Relaxed structures: Fm-3m TiN(100) on Fm-3m TaN(100)

5 cells of TiN(100) on 5 of TaN(100), with [03-1] along [01-3]; the film is strained by +3.7% and +3.7% in the plane and −1.3% along its normal. The learned potential PET-MAD placed the film on the substrate, for up to three pairs of terminations. DFT then relaxed up to 6 Å on each side of the interface, with the rest of the substrate held and the rest of the film rigid, and the same atoms of each slab alone.

The interface (60 N, 30 Ta and 30 Ti atoms), relaxed in r2SCAN+rVV10:
120
Lattice="3.1032 6.2063 0 -6.2063 3.1032 0 0 0 38.4" pbc="T T F"
N -3.381 3.003 6.968
N -0.277 3.003 6.968
N -3.381 6.106 6.968
N -0.277 6.106 6.968
N 2.826 6.106 6.968
Ta -1.831 1.448 7.329
Ta -4.934 4.551 7.329
Ta -1.831 4.551 7.329
Ta 1.272 4.551 7.329
Ta -1.831 7.654 7.329
Ta -3.341 3.025 9.254
Ta -0.238 3.025 9.254
Ta -3.341 6.128 9.254
Ta -0.238 6.128 9.254
Ta 2.865 6.128 9.254
N -1.789 1.476 9.505
N -4.892 4.58 9.505
N -1.789 4.58 9.505
N 1.314 4.58 9.505
N -1.789 7.683 9.505
N -3.404 3.011 11.509
N -0.301 3.011 11.509
N -3.404 6.114 11.509
N -0.301 6.114 11.509
N 2.802 6.114 11.509
Ta -1.844 1.462 11.72
Ta -4.947 4.565 11.72
Ta -1.844 4.565 11.72
Ta 1.259 4.565 11.72
Ta -1.844 7.668 11.72
Ta 0.034 0.081 13.703
Ta -3.082 3.189 13.722
Ta 0.03 3.179 13.694
Ta -3.071 6.288 13.701
Ta 0.036 6.292 13.699
N -1.548 1.631 14.047
N -4.639 4.721 14.048
N -1.536 4.735 14.02
N -1.531 7.829 14.032
N 1.554 4.718 14.086
N -0.007 0.038 15.991
N -3.141 3.14 16.038
N -0.085 3.132 15.993
N -3.141 6.201 15.997
N -0.067 6.266 16.015
Ta -1.596 4.644 16.226
Ta -1.643 7.778 16.247
Ta -1.586 1.534 16.262
Ta -4.737 4.736 16.258
Ta 1.498 4.69 16.252
Ta 0.04 3.242 18.253
N -4.585 4.577 18.345
N -1.675 4.644 18.335
Ta 3.021 6.133 18.275
Ta 0.091 6.177 18.27
Ta -3.219 6.333 18.261
N -1.448 7.881 18.347
N -1.666 1.728 18.36
N 1.521 4.692 19.018
Ta -3.13 3.161 19.08
N -3.14 3.143 21.063
Ti 1.509 4.695 21.097
N -1.259 0.678 21.201
N 1.18 2.508 21.2
N -0.677 5.026 21.201
N -2.505 7.464 21.198
Ti -0.857 2.845 21.297
Ti -5.429 3.442 21.291
Ti -2.841 5.427 21.299
Ti -0.343 7.065 21.294
Ti -3.144 3.143 23.221
Ti 1.204 2.565 23.295
N -0.972 2.838 23.267
N -5.312 3.446 23.266
N 1.512 4.693 23.263
Ti -0.611 5.001 23.295
N -2.84 5.312 23.268
Ti 1.821 6.82 23.293
N -0.342 7.178 23.266
Ti -2.571 7.49 23.295
Ti -0.968 2.844 25.347
Ti -5.315 3.436 25.347
Ti -2.845 5.315 25.347
Ti -0.337 7.174 25.347
N -1.279 0.664 25.374
N 1.202 2.516 25.375
N -3.142 3.141 25.354
Ti 1.513 4.693 25.372
N -0.664 5.004 25.374
N -2.516 7.485 25.374
N -0.968 2.831 27.43
N -5.312 3.451 27.43
N 1.515 4.692 27.43
N -2.829 5.313 27.43
N -0.347 7.175 27.43
Ti -1.282 0.658 27.451
Ti 1.201 2.52 27.451
Ti -3.143 3.141 27.451
Ti -0.661 5.003 27.451
Ti -2.523 7.485 27.451
N -1.279 0.657 29.532
N 1.204 2.519 29.532
Ti -0.969 2.829 29.512
N -3.141 3.139 29.532
Ti -5.314 3.449 29.512
Ti 1.513 4.691 29.512
N -0.658 5.001 29.532
Ti -2.831 5.311 29.512
Ti -0.348 7.173 29.512
N -2.52 7.484 29.532
Ti -1.278 0.655 31.478
Ti 1.205 2.517 31.478
Ti -3.14 3.138 31.478
Ti -0.657 5 31.478
Ti -2.519 7.482 31.478
N -0.966 2.83 31.628
N -5.311 3.451 31.628
N 1.516 4.692 31.628
N -2.828 5.313 31.628
N -0.346 7.175 31.628

The strained slab of Fm-3m TiN(100) alone (30 N and 30 Ti atoms), relaxed in r2SCAN+rVV10:
60
Lattice="3.1032 6.2063 0 -6.2063 3.1032 0 0 0 24" pbc="T T F"
N 1.02 2.39 6.77
N -3.325 3.01 6.77
N -0.842 4.872 6.77
N 1.64 6.734 6.77
N -2.704 7.355 6.77
Ti -1.153 2.699 6.917
Ti -5.497 3.32 6.917
Ti 1.33 4.561 6.917
Ti -3.015 5.182 6.917
Ti -0.532 7.043 6.917
Ti 1.019 2.39 8.9
N -1.153 2.7 8.861
Ti -3.325 3.011 8.9
N -5.497 3.321 8.861
N 1.33 4.562 8.861
Ti -0.843 4.872 8.9
N -3.015 5.182 8.861
Ti 1.64 6.734 8.9
N -0.532 7.044 8.861
Ti -2.704 7.355 8.9
Ti -1.153 2.7 10.947
Ti -5.497 3.321 10.947
Ti 1.33 4.562 10.947
Ti -3.015 5.183 10.947
Ti -0.532 7.045 10.947
N 1.019 2.39 10.981
N -3.325 3.011 10.981
N -0.843 4.873 10.981
N 1.64 6.735 10.981
N -2.704 7.355 10.981
N -1.151 2.701 13.03
N -5.495 3.322 13.03
N 1.332 4.563 13.03
N -3.013 5.184 13.03
N -0.53 7.045 13.03
Ti 1.018 2.391 13.051
Ti -3.327 3.011 13.051
Ti -0.844 4.873 13.051
Ti 1.638 6.735 13.051
Ti -2.706 7.356 13.051
N 1.02 2.389 15.132
Ti -1.152 2.699 15.112
N -3.324 3.01 15.132
Ti -5.497 3.32 15.112
Ti 1.33 4.561 15.112
N -0.841 4.872 15.132
Ti -3.014 5.182 15.112
N 1.641 6.734 15.132
Ti -0.532 7.044 15.112
N -2.703 7.354 15.132
Ti 1.022 2.388 17.078
Ti -3.323 3.008 17.078
Ti -0.84 4.87 17.078
Ti 1.642 6.732 17.078
Ti -2.702 7.353 17.078
N -1.15 2.701 17.227
N -5.494 3.322 17.227
N 1.333 4.563 17.227
N -3.011 5.183 17.227
N -0.529 7.045 17.227
